Relaxed point defects in Hf2NiCo3 (R-3m)

Each is one defect in a periodic cell, named by the atoms that it adds and removes. Nearby atoms may have rearranged, and its site needn't be the most stable one. Unless it was free, the lattice is the bulk crystal's, which may come from another functional.

One interstitial H atom (Co18HHf12Ni6, net moment 19.2 μB), relaxed in r2SCAN with the lattice free:
37
Lattice="-7.2143 4.1624 0.0022 7.2119 -12.4914 0 4.8033 -13.8819 8.2253" pbc="T T T"
Ni 4.808 -8.329 -0.001
Ni 2.405 -4.167 -0.001
Hf -2.345 -1.357 0.518
Hf 2.387 -9.71 0.575
Hf -0.002 -5.574 0.575
H -3.41 -1.972 2.032
Co 7.21 -13.889 2.056
Co 1.197 -11.788 2.056
Co 3.588 -11.775 2.05
Co 6.003 -11.799 2.056
Co 1.174 -7.653 2.067
Co 3.563 -7.741 2.068
Co -2.396 -5.565 2.056
Co 2.292 -5.54 2.068
Co -1.189 -3.501 2.05
Hf 2.411 -9.739 3.548
Hf -0.014 -5.538 3.548
Hf 4.855 -13.855 3.567
Ni 7.205 -15.264 4.114
Ni 4.81 -11.115 4.114
Ni 2.392 -6.95 4.123
Hf 4.798 -16.645 4.686
Hf 2.41 -12.51 4.686
Hf 0.032 -8.312 4.696
Co 6.01 -18.745 6.164
Co 2.408 -16.661 6.175
Co 1.201 -14.572 6.175
Co 3.605 -14.577 6.169
Co -0.002 -12.495 6.169
Co -1.204 -10.411 6.173
Co 1.198 -10.41 6.164
Co -2.403 -8.333 6.173
Co -3.608 -6.25 6.169
Hf 4.816 -16.689 7.644
Hf 2.381 -12.472 7.644
Hf 7.219 -20.818 7.652
Ni 4.802 -13.886 8.221
